Relaxed structures: I41/amd Sn(100) on R-3m Ti5Al2C3(0001)

5 cells of Sn(100) on 12 of Ti5Al2C3(0001), with [010] along [1-210]; the film is strained by +4.9% and −0.1% in the plane and −2.1% along its normal. The learned potential PET-MAD placed the film on the substrate, for up to three pairs of terminations. DFT then relaxed up to 6 Å on each side of the interface, with the rest of the substrate held and the rest of the film rigid, and the same atoms of each slab alone.

The interface (Al24C36Sn40Ti60), relaxed in r2SCAN+rVV10:
160
Lattice="-6.1219 0 0 0 -15.9051 0 0 0 38.4" pbc="T T F"
Al -4.586 -15.024 6.838
Al -1.525 -15.024 6.838
Al -6.116 -12.373 6.838
Al -3.055 -12.373 6.838
Al -4.586 -9.722 6.838
Al -1.525 -9.722 6.838
Al -6.116 -7.071 6.838
Al -3.055 -7.071 6.838
Al -4.586 -4.42 6.838
Al -1.525 -4.42 6.838
Al -6.116 -1.769 6.838
Al -3.055 -1.769 6.838
Ti -4.59 -13.255 9.067
Ti -1.53 -13.255 9.067
Ti -6.121 -10.604 9.067
Ti -3.06 -10.604 9.067
Ti -4.59 -7.953 9.067
Ti -1.53 -7.953 9.067
Ti -6.121 -5.302 9.067
Ti -3.06 -5.302 9.067
Ti -4.59 -2.651 9.067
Ti -1.53 -2.651 9.067
Ti -6.121 -0.001 9.067
Ti -3.06 -0.001 9.067
C -6.121 -14.139 10.228
C -3.06 -14.139 10.228
C -4.59 -11.488 10.228
C -1.529 -11.488 10.228
C -6.121 -8.837 10.228
C -3.06 -8.837 10.228
C -4.59 -6.186 10.228
C -1.529 -6.186 10.228
C -6.121 -3.535 10.228
C -3.06 -3.535 10.228
C -4.59 -0.884 10.228
C -1.529 -0.884 10.228
Ti -4.591 -15.022 11.371
Ti -1.53 -15.022 11.371
Ti -6.121 -12.371 11.371
Ti -3.06 -12.371 11.371
Ti -4.591 -9.72 11.371
Ti -1.53 -9.72 11.371
Ti -6.121 -7.07 11.371
Ti -3.06 -7.07 11.371
Ti -4.591 -4.419 11.371
Ti -1.53 -4.419 11.371
Ti -6.121 -1.768 11.371
Ti -3.06 -1.768 11.371
Al -4.591 -13.254 13.62
Al -1.53 -13.254 13.62
Al -3.061 -10.603 13.62
Al 0 -10.603 13.62
Al -4.591 -7.953 13.62
Al -1.53 -7.953 13.62
Al -3.061 -5.302 13.62
Al 0 -5.302 13.62
Al -4.591 -2.651 13.62
Al -1.53 -2.651 13.62
Al -3.061 0 13.62
Al 0 0 13.62
Ti -4.591 -15.021 15.904
Ti -1.53 -15.021 15.904
Ti -3.061 -12.371 15.904
Ti 0 -12.371 15.904
Ti -4.591 -9.72 15.904
Ti -1.53 -9.72 15.904
Ti -3.061 -7.069 15.904
Ti 0 -7.069 15.904
Ti -4.591 -4.418 15.904
Ti -1.53 -4.418 15.904
Ti -3.061 -1.767 15.904
Ti 0 -1.767 15.904
C -3.062 -14.139 16.989
C -0.001 -14.139 16.989
C -4.591 -11.49 16.977
C -1.53 -11.49 16.978
C -3.061 -8.837 16.968
C 0 -8.837 16.968
C -4.592 -6.184 16.968
C -1.532 -6.184 16.968
C -3.063 -3.53 16.977
C -0.002 -3.53 16.975
C -4.592 -0.88 16.988
C -1.532 -0.88 16.987
Ti -0.003 -5.303 18.249
Ti -3.064 -15.903 18.287
Ti -0.004 -15.901 18.287
Ti -4.591 -13.261 18.278
Ti -1.53 -13.261 18.277
Ti -3.062 -10.602 18.259
Ti 0 -10.601 18.26
Ti -4.591 -7.957 18.254
Ti -1.53 -7.956 18.254
Ti -3.064 -5.3 18.252
Ti -4.593 -2.647 18.27
Ti -1.539 -2.647 18.27
C -4.583 -9.704 19.536
C -1.524 -9.705 19.534
C -3.067 -7.072 19.544
C -0.008 -7.077 19.515
C -4.593 -4.43 19.547
C -1.533 -4.425 19.542
C -4.585 -15.022 19.601
C -1.525 -15.023 19.603
C -3.068 -12.363 19.571
C -0.006 -12.363 19.573
C -3.075 -1.781 19.586
C -0.014 -1.777 19.579
Ti -4.602 -11.46 20.606
Ti -1.541 -11.461 20.604
Ti -6.11 -8.822 20.617
Ti -3.046 -8.83 20.616
Ti -4.612 -6.196 20.584
Ti -1.533 -6.185 20.58
Ti -3.064 -3.568 20.627
Ti -0.001 -3.549 20.602
Ti -6.106 -14.123 20.671
Ti -3.047 -14.122 20.67
Ti -4.611 -0.897 20.655
Ti -1.553 -0.9 20.657
Sn -4.333 -12.909 23.012
Sn -1.271 -12.921 23.011
Sn -1.363 -9.755 22.976
Sn -4.406 -9.72 22.974
Sn -0.08 -6.725 22.954
Sn -3.119 -5.961 22.954
Sn -1.469 -3.08 22.998
Sn -4.576 -2.98 22.991
Sn -3.227 -0.026 23.025
Sn -0.175 -0.03 23.027
Sn -0.625 -6.405 25.839
Sn -3.691 -6.307 25.836
Sn -4.119 -12.754 25.941
Sn -1.058 -12.783 25.943
Sn -1.049 -9.588 25.901
Sn -4.107 -9.509 25.896
Sn -1.108 -3.222 25.923
Sn -4.172 -3.134 25.919
Sn -3.619 -0.003 25.959
Sn -0.558 -0.045 25.96
Sn -0.912 -14.416 28.806
Sn -3.966 -14.204 28.803
Sn -0.912 -11.235 28.806
Sn -3.966 -11.023 28.803
Sn -0.912 -8.053 28.806
Sn -3.966 -7.841 28.803
Sn -0.912 -4.872 28.806
Sn -3.966 -4.66 28.803
Sn -0.912 -1.691 28.806
Sn -3.966 -1.479 28.803
Sn -0.914 -15.894 31.503
Sn -3.975 -12.725 31.499
Sn -0.914 -12.713 31.503
Sn -3.975 -9.544 31.499
Sn -0.914 -9.532 31.503
Sn -3.975 -6.363 31.499
Sn -0.914 -6.351 31.503
Sn -3.975 -3.182 31.499
Sn -0.914 -3.17 31.503
Sn -3.975 -0.001 31.499

The strained slab of I41/amd Sn(100) alone (Sn40), relaxed in r2SCAN+rVV10:
40
Lattice="-6.1219 0 0 0 -15.9051 0 0 0 21.6" pbc="T T F"
Sn -4.103 -14.264 6.679
Sn -1.041 -14.252 6.676
Sn -4.102 -11.082 6.676
Sn -1.04 -11.071 6.677
Sn -4.1 -7.902 6.676
Sn -1.039 -7.889 6.677
Sn -4.099 -4.719 6.676
Sn -1.038 -4.71 6.677
Sn -4.101 -1.54 6.678
Sn -1.04 -1.527 6.675
Sn -4.093 -15.87 9.345
Sn -1.031 -15.826 9.343
Sn -4.094 -12.688 9.344
Sn -1.032 -12.646 9.343
Sn -4.093 -9.508 9.343
Sn -1.031 -9.464 9.345
Sn -4.092 -6.327 9.342
Sn -1.03 -6.283 9.345
Sn -4.093 -3.146 9.344
Sn -1.032 -3.102 9.343
Sn -1.028 -14.367 12.27
Sn -4.082 -14.155 12.266
Sn -1.028 -11.186 12.27
Sn -4.082 -10.974 12.266
Sn -1.028 -8.005 12.27
Sn -4.082 -7.793 12.266
Sn -1.028 -4.824 12.27
Sn -4.082 -4.612 12.266
Sn -1.028 -1.643 12.27
Sn -4.082 -1.431 12.266
Sn -4.09 -15.857 14.963
Sn -1.03 -15.846 14.966
Sn -4.09 -12.676 14.963
Sn -1.03 -12.665 14.966
Sn -4.09 -9.495 14.963
Sn -1.03 -9.484 14.966
Sn -4.09 -6.314 14.963
Sn -1.03 -6.303 14.966
Sn -4.09 -3.133 14.963
Sn -1.03 -3.122 14.966
